Relaxed structures: P42/mnm MoO2(001) on P21/c La2SiO5(10-1)

6 cells of MoO2(001) on 2 of La2SiO5(10-1), with [100] along [101]; the film is strained by +1.8% and −1.5% in the plane and +0.2% along its normal. The learned potential PET-MAD placed the film on the substrate, for up to three pairs of terminations. DFT then relaxed up to 6 Å on each side of the interface, with the rest of the substrate held and the rest of the film rigid, and the same atoms of each slab alone.

The interface (48 La, 54 Mo, 228 O and 24 Si atoms), relaxed in r2SCAN+rVV10:
354
Lattice="0 9.6815 0 -15.003 0 0 0 0 44.8" pbc="T T F"
O -14.373 5.784 7.227
O -6.872 5.784 7.227
O -11.07 2.327 7.502
O -3.568 2.327 7.502
O -12.238 9.475 7.654
O -4.736 9.475 7.654
O -9.337 4.455 7.779
O -1.836 4.455 7.779
O -8.426 9.468 7.881
O -0.925 9.468 7.881
La -12.299 4.431 8.068
La -4.798 4.431 8.068
La -14.091 8.067 8.148
La -6.589 8.067 8.148
Si -8.015 5.23 8.268
Si -0.514 5.23 8.268
Si -11.896 1.221 8.361
Si -4.394 1.221 8.361
La -8.815 2.09 8.544
La -1.313 2.09 8.544
La -10.267 8.185 8.562
La -2.766 8.185 8.562
O -12.117 6.65 8.848
O -4.616 6.65 8.848
O -13.168 1.996 8.963
O -5.667 1.996 8.963
O -8.43 6.587 9.119
O -0.928 6.587 9.119
O -14.649 4.16 9.174
O -7.147 4.16 9.174
O -10.742 0.769 9.48
O -3.24 0.769 9.48
O -11.782 4.271 10.349
O -4.281 4.271 10.349
O -7.817 0.875 10.649
O -0.315 0.875 10.649
O -14.014 8.155 10.648
O -6.512 8.155 10.648
O -9.388 2.994 10.816
O -1.887 2.994 10.816
O -10.299 7.979 10.905
O -2.798 7.979 10.905
La -13.898 2.954 11.16
La -6.396 2.954 11.16
La -12.196 6.578 11.292
La -4.694 6.578 11.292
Si -10.671 3.73 11.441
Si -3.17 3.73 11.441
Si -14.439 9.488 11.513
Si -6.937 9.488 11.513
La -8.429 6.623 11.651
La -0.928 6.623 11.651
La -10.101 0.577 11.783
La -2.599 0.577 11.783
O -13.163 0.545 12.144
O -5.661 0.545 12.144
O -14.035 5.253 12.059
O -6.533 5.253 12.059
O -11.533 2.673 12.343
O -4.032 2.673 12.343
O -10.259 5.077 12.273
O -2.757 5.077 12.273
O -8.032 8.917 12.602
O -0.531 8.917 12.602
O -14.472 2.815 13.539
O -6.971 2.815 13.539
O -10.972 9.059 13.798
O -3.47 9.059 13.798
O -12.246 6.654 13.868
O -4.744 6.654 13.868
O -9.357 1.493 14.004
O -1.856 1.493 14.004
O -8.45 6.493 14.085
O -0.948 6.493 14.085
La -12.407 1.499 14.373
La -4.905 1.499 14.373
La -14.068 5.102 14.486
La -6.566 5.102 14.486
Si -8.086 2.261 14.62
Si -0.585 2.261 14.62
Si -11.837 8.004 14.706
Si -4.335 8.004 14.706
La -10.317 5.163 14.839
La -2.816 5.163 14.839
La -8.656 8.767 14.952
La -1.155 8.767 14.952
O -12.201 3.772 15.24
O -4.699 3.772 15.24
O -13.108 8.772 15.322
O -5.607 8.772 15.322
O -14.722 1.207 15.527
O -7.221 1.207 15.527
O -8.495 3.611 15.458
O -0.994 3.611 15.458
O -10.722 7.45 15.787
O -3.22 7.45 15.787
O -11.783 1.348 16.724
O -4.281 1.348 16.724
O -7.782 7.592 16.983
O -0.281 7.592 16.983
O -14.009 5.188 17.052
O -6.508 5.188 17.052
O -9.396 0.027 17.188
O -1.895 0.027 17.188
O -10.304 5.026 17.27
O -2.802 5.026 17.27
La -13.848 0.032 17.558
La -6.347 0.032 17.558
La -12.187 3.636 17.671
La -4.686 3.636 17.671
Si -10.668 0.794 17.804
Si -3.166 0.794 17.804
Si -14.418 6.538 17.891
Si -6.917 6.538 17.891
La -8.437 3.696 18.024
La -0.935 3.696 18.024
La -10.098 7.3 18.137
La -2.596 7.3 18.137
O -14.055 2.306 18.425
O -6.553 2.306 18.425
O -13.147 7.306 18.507
O -5.646 7.306 18.507
O -10.259 2.144 18.642
O -2.757 2.144 18.642
O -11.533 9.422 18.712
O -4.032 9.422 18.712
O -8.032 5.984 18.971
O -0.531 5.984 18.971
O -14.472 9.563 19.908
O -6.971 9.563 19.908
O -10.903 6.097 20.127
O -12.139 3.672 20.199
O -3.555 6.214 20.207
O -0.925 3.521 20.302
O -4.783 3.815 20.312
O -1.986 8.443 20.313
O -9.258 8.188 20.388
O -8.44 3.596 20.487
La -6.53 2.146 20.82
La -14.083 2.166 20.806
La -12.531 8.226 20.795
La -4.735 8.331 20.782
Si -11.841 5.066 20.994
Si -8 8.949 21.023
Si -0.653 9.035 20.976
La -2.785 2.158 21.138
La -10.302 2.207 21.188
Si -4.13 5.055 21.159
O -13.201 5.855 21.271
La -8.769 5.871 21.285
La -0.662 5.613 21.43
O -4.65 0.833 21.614
O -1.024 0.716 21.822
O -12.265 1.131 21.769
O -8.396 0.585 21.919
O -7.14 7.848 21.929
O -14.84 7.929 21.857
O -2.886 4.355 21.977
O -10.828 4.63 22.229
O -5.064 5.666 22.358
O -11.337 8.433 22.764
O -0.046 3.133 22.94
O -6.207 2.461 23.227
O -7.787 4.767 23.301
O -2.009 6.587 23.289
O -4.181 8.309 23.282
O -10.134 2.17 23.536
O -14.289 5.435 23.7
O -14.155 0.007 23.983
O -3.106 2.265 24.01
O -9.622 6.846 24.049
Si -2.882 7.697 24.036
La -12.253 1.147 24.146
Si -6.916 3.623 24.053
La -6.236 6.829 24.071
Si -10.943 7.777 24.157
La -0.91 1.339 24.345
Si -14.695 4.019 24.279
La -3.379 4.61 24.305
La -8.66 0.576 24.367
La -4.776 0.801 24.397
La -14.61 7.523 24.519
La -9.931 4.429 24.573
O -1.885 8.837 24.685
O -12.265 7.176 24.939
O -7.982 2.81 25.043
O -6.663 8.986 24.957
O -13.673 3.013 25.095
O -5.926 4.413 25.079
O -1.099 4.095 25.16
O -10.741 9.127 25.175
O -3.476 6.99 25.388
O -11.213 2.896 25.925
O -5.707 2.029 26.633
O -13.551 5.147 26.558
O -6.011 6.852 26.577
O -3.626 9.624 26.632
O -0.825 1.884 26.716
O -3.487 4.55 26.724
O -8.545 4.78 26.691
O -0.777 7.017 26.678
O -13.382 9.478 26.699
O -8.568 9.569 26.746
Mo -7.071 3.447 26.82
Mo -11.931 8.248 26.762
Mo -2.341 8.163 26.78
Mo -2.001 3.375 26.943
Mo -12.563 3.676 26.866
O -10.631 6.905 26.881
Mo -7.163 8.271 26.931
O -8.244 2.317 27.941
O -13.271 2.321 28.011
O -11.164 4.51 28.034
O -6.013 4.461 28.048
O -0.948 4.51 28.037
O -13.149 7.213 28.032
O -6.023 9.315 28.039
O -1.09 9.291 27.957
Mo -14.648 0.851 28.097
Mo -4.613 1.027 28.081
O -3.178 2.297 28.078
Mo -4.617 5.744 28.123
Mo -9.63 5.802 28.135
Mo -14.616 5.97 28.123
O -3.268 7.127 28.074
O -8.227 7.16 28.13
O -11.011 9.376 28.083
Mo -9.549 0.932 28.235
Mo -7.14 3.386 29.311
Mo -2.172 8.258 29.324
O -0.679 2.017 29.359
O -10.71 2.089 29.357
O -5.718 2.066 29.364
Mo -12.14 3.393 29.429
Mo -2.06 3.383 29.388
O -8.553 4.698 29.394
O -3.513 4.713 29.379
O -13.554 4.775 29.363
O -10.695 6.905 29.436
O -5.7 6.875 29.352
O -0.717 6.966 29.392
Mo -12.082 8.236 29.426
Mo -7.082 8.207 29.425
O -13.534 9.53 29.39
O -8.508 9.58 29.435
O -3.564 9.586 29.359
Mo -14.625 0.937 30.636
Mo -4.624 0.996 30.631
Mo -4.615 5.795 30.63
Mo -14.629 5.852 30.636
Mo -9.624 1 30.694
O -13.191 2.288 30.742
O -8.163 2.349 30.718
O -3.177 2.328 30.733
O -6.075 4.449 30.711
O -11.036 4.451 30.748
O -1.038 4.47 30.74
Mo -9.611 5.799 30.669
O -13.196 7.171 30.742
O -3.19 7.172 30.725
O -1.085 9.3 30.715
O -8.18 7.147 30.763
O -11.05 9.343 30.757
O -6.027 9.308 30.753
O -10.699 2.051 32.102
O -5.698 2.051 32.102
O -0.697 2.051 32.102
Mo -12.123 3.398 32.102
Mo -7.122 3.398 32.102
Mo -2.12 3.398 32.102
O -13.545 4.746 32.102
O -8.544 4.746 32.102
O -3.543 4.746 32.102
O -10.699 6.892 32.102
O -5.698 6.892 32.102
O -0.697 6.892 32.102
Mo -12.123 8.239 32.102
Mo -7.122 8.239 32.102
Mo -2.12 8.239 32.102
O -13.545 9.587 32.102
O -8.544 9.587 32.102
O -3.543 9.587 32.102
O -13.175 2.327 33.507
O -8.174 2.327 33.507
O -3.173 2.327 33.507
O -11.066 4.468 33.506
O -6.065 4.468 33.506
O -1.064 4.468 33.506
O -13.175 7.168 33.507
O -8.174 7.168 33.507
O -3.173 7.168 33.507
O -11.066 9.309 33.506
O -6.065 9.309 33.506
O -1.064 9.309 33.506
Mo -14.624 0.976 33.683
Mo -9.623 0.976 33.683
Mo -4.622 0.976 33.683
Mo -14.624 5.816 33.683
Mo -9.623 5.816 33.683
Mo -4.622 5.816 33.683
O -10.685 2.078 34.917
O -5.684 2.078 34.917
O -0.683 2.078 34.917
Mo -12.123 3.396 34.906
Mo -7.122 3.396 34.906
Mo -2.121 3.396 34.906
O -13.56 4.716 34.915
O -8.559 4.716 34.915
O -3.558 4.716 34.915
O -10.685 6.919 34.917
O -5.684 6.919 34.917
O -0.683 6.919 34.917
Mo -12.123 8.237 34.906
Mo -7.122 8.237 34.906
Mo -2.121 8.237 34.906
O -13.56 9.557 34.915
O -8.559 9.557 34.915
O -3.558 9.557 34.915
Mo -14.621 0.974 36.239
Mo -9.62 0.974 36.239
Mo -4.62 0.974 36.239
O -13.189 2.285 36.202
O -8.188 2.285 36.202
O -3.187 2.285 36.202
O -11.053 4.508 36.197
O -6.053 4.508 36.197
O -1.052 4.508 36.197
Mo -14.621 5.814 36.239
Mo -9.62 5.814 36.239
Mo -4.62 5.814 36.239
O -13.189 7.126 36.202
O -8.188 7.126 36.202
O -3.187 7.126 36.202
O -11.053 9.349 36.197
O -6.053 9.349 36.197
O -1.052 9.349 36.197
Mo -12.12 3.395 37.349
Mo -7.119 3.395 37.349
Mo -2.118 3.395 37.349
Mo -12.12 8.236 37.349
Mo -7.119 8.236 37.349
Mo -2.118 8.236 37.349
O -10.779 2.131 37.603
O -5.778 2.131 37.603
O -0.777 2.131 37.603
O -13.465 4.663 37.592
O -8.464 4.663 37.592
O -3.463 4.663 37.592
O -10.779 6.972 37.603
O -5.778 6.972 37.603
O -0.777 6.972 37.603
O -13.465 9.504 37.592
O -8.464 9.504 37.592
O -3.463 9.504 37.592

The strained slab of P42/mnm MoO2(001) alone (54 Mo and 108 O atoms), relaxed in r2SCAN+rVV10:
162
Lattice="0 9.6815 0 -15.003 0 0 0 0 25.6" pbc="T T F"
O -11.849 3.138 6.712
O -13.756 5.003 7.833
O -5.777 2.133 8.11
O -0.734 2.162 8.098
Mo -12.493 3.782 8.133
O -8.466 4.696 8.114
O -3.436 4.697 8.097
O -10.797 6.96 8.106
O -5.762 6.95 8.089
O -13.469 9.539 8.118
O -8.451 9.51 8.144
O -3.468 9.577 8.101
O -0.778 7.026 8.156
Mo -7.106 3.425 8.285
Mo -2.097 3.417 8.288
Mo -7.094 8.213 8.317
Mo -12.124 8.252 8.273
Mo -2.127 8.307 8.3
O -13.13 2.447 9.285
O -11.157 4.445 9.274
Mo -14.598 0.998 9.446
O -8.222 2.313 9.395
O -3.178 2.328 9.442
O -6.033 4.506 9.442
Mo -9.615 5.816 9.444
Mo -4.582 5.815 9.449
O -3.191 7.189 9.443
O -11.03 9.401 9.362
Mo -4.619 1.011 9.451
O -1.046 4.53 9.455
Mo -14.683 5.915 9.487
O -8.191 7.125 9.46
O -13.198 7.187 9.456
O -6.019 9.324 9.451
O -1.03 9.391 9.459
Mo -9.496 0.878 9.571
O -10.681 2.084 10.711
O -0.664 2.102 10.743
O -13.518 4.735 10.717
O -8.555 4.722 10.742
O -3.521 4.733 10.749
O -10.691 6.93 10.735
O -5.661 6.906 10.741
O -13.513 9.6 10.741
O -3.543 9.6 10.749
O -5.698 2.091 10.75
Mo -7.115 3.418 10.824
Mo -2.092 3.409 10.827
O -0.699 6.957 10.792
Mo -7.053 8.204 10.827
Mo -12.107 8.259 10.828
Mo -2.131 8.281 10.822
O -8.511 9.545 10.808
Mo -12.092 3.4 10.972
Mo -14.619 0.979 11.998
Mo -4.611 1.006 12.005
Mo -14.603 5.836 12.012
Mo -4.592 5.821 12.007
Mo -9.595 5.851 11.995
Mo -9.611 0.997 12.052
O -13.185 2.307 12.135
O -8.18 2.331 12.111
O -3.187 2.327 12.116
O -11.015 4.512 12.133
O -6.029 4.5 12.105
O -1.023 4.501 12.117
O -8.169 7.15 12.121
O -13.174 7.171 12.103
O -3.183 7.172 12.113
O -11.036 9.348 12.11
O -6.021 9.33 12.115
O -1.032 9.354 12.119
O -10.682 2.067 13.456
O -5.681 2.067 13.456
O -0.68 2.067 13.456
Mo -12.105 3.414 13.456
Mo -7.104 3.414 13.456
Mo -2.103 3.414 13.456
O -13.528 4.762 13.456
O -8.527 4.762 13.456
O -3.526 4.762 13.456
O -10.682 6.908 13.456
O -5.681 6.908 13.456
O -0.68 6.908 13.456
Mo -12.105 8.255 13.456
Mo -7.104 8.255 13.456
Mo -2.103 8.255 13.456
O -13.528 9.603 13.456
O -8.527 9.603 13.456
O -3.526 9.603 13.456
O -13.158 2.343 14.86
O -8.157 2.343 14.86
O -3.156 2.343 14.86
O -11.049 4.484 14.86
O -6.048 4.484 14.86
O -1.047 4.484 14.86
O -13.158 7.184 14.86
O -8.157 7.184 14.86
O -3.156 7.184 14.86
O -11.049 9.325 14.86
O -6.048 9.325 14.86
O -1.047 9.325 14.86
Mo -14.607 0.991 15.037
Mo -9.606 0.991 15.037
Mo -4.605 0.991 15.037
Mo -14.607 5.832 15.037
Mo -9.606 5.832 15.037
Mo -4.605 5.832 15.037
O -10.668 2.094 16.271
O -5.667 2.094 16.271
O -0.666 2.094 16.271
Mo -12.106 3.412 16.26
Mo -7.105 3.412 16.26
Mo -2.104 3.412 16.26
O -13.543 4.732 16.269
O -8.542 4.732 16.269
O -3.541 4.732 16.269
O -10.668 6.934 16.271
O -5.667 6.934 16.271
O -0.666 6.934 16.271
Mo -12.106 8.253 16.26
Mo -7.105 8.253 16.26
Mo -2.104 8.253 16.26
O -13.543 9.573 16.269
O -8.542 9.573 16.269
O -3.541 9.573 16.269
Mo -14.604 0.99 17.593
Mo -9.603 0.99 17.593
Mo -4.602 0.99 17.593
O -13.172 2.301 17.556
O -8.171 2.301 17.556
O -3.17 2.301 17.556
O -11.036 4.524 17.551
O -6.035 4.524 17.551
O -1.034 4.524 17.551
Mo -14.604 5.83 17.593
Mo -9.603 5.83 17.593
Mo -4.602 5.83 17.593
O -13.172 7.142 17.556
O -8.171 7.142 17.556
O -3.17 7.142 17.556
O -11.036 9.365 17.551
O -6.035 9.365 17.551
O -1.034 9.365 17.551
Mo -12.102 3.411 18.703
Mo -7.101 3.411 18.703
Mo -2.1 3.411 18.703
Mo -12.102 8.252 18.703
Mo -7.101 8.252 18.703
Mo -2.1 8.252 18.703
O -13.447 4.679 18.946
O -8.446 4.679 18.946
O -3.445 4.679 18.946
O -13.447 9.52 18.946
O -8.446 9.52 18.946
O -3.445 9.52 18.946
O -10.762 2.147 18.957
O -5.761 2.147 18.957
O -0.76 2.147 18.957
O -10.762 6.987 18.957
O -5.761 6.987 18.957
O -0.76 6.987 18.957
